Relaxed structures: In0.625Ga0.375As0.5625Sb0.4375/Al0.6875Ga0.3125Sb on InAs(110)

Each layer is strained to the substrate's lattice, and an alloy is one quasirandom cell.

Bulk In0.625Ga0.375As0.5625Sb0.4375, strained in its (110) plane (9 As, 6 Ga, 10 In and 7 Sb atoms), relaxed in r2SCAN+rVV10:
32
Lattice="8.6069 0 0 0 12.172 0 0 0 8.674" pbc="T T T"
Sb 6.57 4.641 1.011
As 2.084 10.505 0.997
In 4.152 12.15 1.029
Sb 2.049 4.523 1.112
Ga 0.051 6.213 1.055
Sb 6.484 10.636 1.121
In 0.121 0.081 1.153
In 4.273 6.158 1.175
As 0.121 1.555 3.312
Sb 4.183 1.591 3.3
In 6.582 3.073 3.342
As 0.023 7.41 3.286
As 4.284 7.597 3.33
In 6.507 8.974 3.35
In 2.1 9.057 3.268
Ga 2.014 3.088 3.374
As 2.027 4.548 5.387
In 4.264 5.971 5.374
Ga 0.053 6.064 5.439
As 6.498 10.614 5.387
In 0.036 12.114 5.364
As 6.582 4.652 5.48
As 2.094 10.5 5.507
In 4.261 12.005 5.456
Sb 0.008 1.66 7.541
Sb 4.298 1.719 7.519
Ga 2.115 3.198 7.463
Ga 6.496 3.204 7.478
As 0.128 7.515 7.549
In 6.615 9.083 7.498
Sb 4.2 7.695 7.555
Ga 2.01 9.134 7.572

A superlattice of the two layers (22 Al, 18 As, 22 Ga, 20 In and 46 Sb atoms), relaxed in r2SCAN:
128
Lattice="8.6069 0 0 0 12.172 0 0 0 34.8494" pbc="T T T"
In 0.108 0.01 1.096
Sb 6.554 4.552 1.07
In 4.278 6.122 1.116
As 2.121 10.491 1.086
Sb 6.473 10.542 1.056
In 4.183 12.103 1.053
Sb 2.043 4.478 1.176
Ga 0.016 6.136 1.217
As 0.118 1.483 3.284
Sb 4.186 1.538 3.324
As 4.287 7.521 3.31
In 6.499 8.917 3.33
In 2.11 8.991 3.313
Ga 2.014 3.028 3.413
In 6.581 3.002 3.401
As 0.019 7.36 3.388
As 2.026 4.481 5.429
In 4.266 5.91 5.38
As 6.498 10.551 5.378
In 0.035 12.059 5.361
As 6.585 4.589 5.525
Ga 0.053 6.001 5.508
As 2.094 10.443 5.537
In 4.264 11.944 5.474
Sb 4.3 1.648 7.55
Ga 2.117 3.128 7.498
Ga 6.495 3.139 7.514
In 6.611 9.026 7.503
Sb 0.007 1.589 7.561
As 0.127 7.46 7.592
Sb 4.2 7.627 7.573
Ga 2.013 9.076 7.596
Sb 6.574 4.571 9.719
As 2.088 10.449 9.686
In 4.156 12.091 9.745
Sb 2.048 4.458 9.815
Ga 0.05 6.15 9.754
Sb 6.484 10.568 9.814
In 0.12 0.016 9.862
In 4.276 6.094 9.879
In 2.106 8.997 11.94
As 0.128 1.48 12.037
Sb 4.182 1.525 12.025
In 6.586 2.992 12.041
As 0.025 7.353 11.965
As 4.286 7.53 12.043
Ga 2.016 3.025 12.075
In 6.507 8.917 12.055
As 2.027 4.471 14.09
In 4.271 5.9 14.089
Ga 0.045 5.993 14.092
As 6.499 10.564 14.095
In 0.04 12.074 14.126
As 6.585 4.573 14.169
As 2.105 10.446 14.16
In 4.267 11.955 14.196
As 0.099 7.491 16.139
Ga 2.127 3.13 16.177
Ga 6.48 3.163 16.19
Ga 2.032 9.048 16.182
In 6.581 9.067 16.229
Sb 4.312 1.637 16.293
Sb 8.597 1.604 16.338
Sb 4.215 7.586 16.311
Al 0.023 6.21 18.263
Sb 2.123 10.657 18.337
Al 4.28 0.061 18.424
Sb 2.131 4.608 18.39
Sb 6.482 4.648 18.383
Al 0.008 0.077 18.502
Al 4.29 6.124 18.491
Sb 6.463 10.726 18.495
Sb 8.601 7.665 20.522
Sb 4.297 1.568 20.612
Al 2.148 3.117 20.599
Al 6.458 3.118 20.576
Sb 4.304 7.672 20.648
Al 2.144 9.21 20.583
Ga 6.457 9.196 20.644
Sb 0.005 1.578 20.677
Al 8.604 6.172 22.739
Al 4.304 0.066 22.802
Ga 8.605 0.052 22.828
Sb 2.159 4.641 22.781
Sb 6.446 4.631 22.772
Ga 4.306 6.17 22.815
Sb 2.145 10.702 22.794
Sb 6.461 10.696 22.82
Sb 0 1.575 24.98
Sb 4.304 1.58 24.977
Al 2.15 3.12 24.968
Al 6.457 3.118 24.962
Sb 0.001 7.661 24.958
Sb 4.304 7.673 24.982
Ga 2.147 9.193 24.973
Ga 6.461 9.189 24.987
Al 0.001 0.059 27.16
Al 4.304 0.054 27.15
Sb 2.149 4.618 27.169
Sb 6.459 4.62 27.158
Al 0 6.167 27.169
Al 4.304 6.156 27.164
Sb 2.151 10.687 27.168
Sb 6.458 10.687 27.167
Sb 4.306 1.564 29.333
Sb 8.606 1.574 29.343
Sb 4.31 7.666 29.348
Al 2.156 3.11 29.365
Al 6.453 3.119 29.358
Sb 8.6 7.661 29.379
Al 2.149 9.195 29.383
Ga 6.458 9.191 29.351
Ga -0.001 0.04 31.49
Al 4.304 0.054 31.516
Sb 2.162 4.643 31.545
Ga 4.299 6.178 31.526
Sb 6.468 10.685 31.53
Sb 6.443 4.638 31.551
Al 0.002 6.166 31.591
Sb 2.14 10.696 31.589
Sb 0.016 1.571 33.624
Sb 4.289 1.6 33.661
Al 2.136 3.123 33.725
Al 6.471 3.092 33.715
Sb 4.284 7.716 33.667
Ga 6.488 9.151 33.689
Sb 0.025 7.626 33.834
Ga 2.122 9.224 33.81
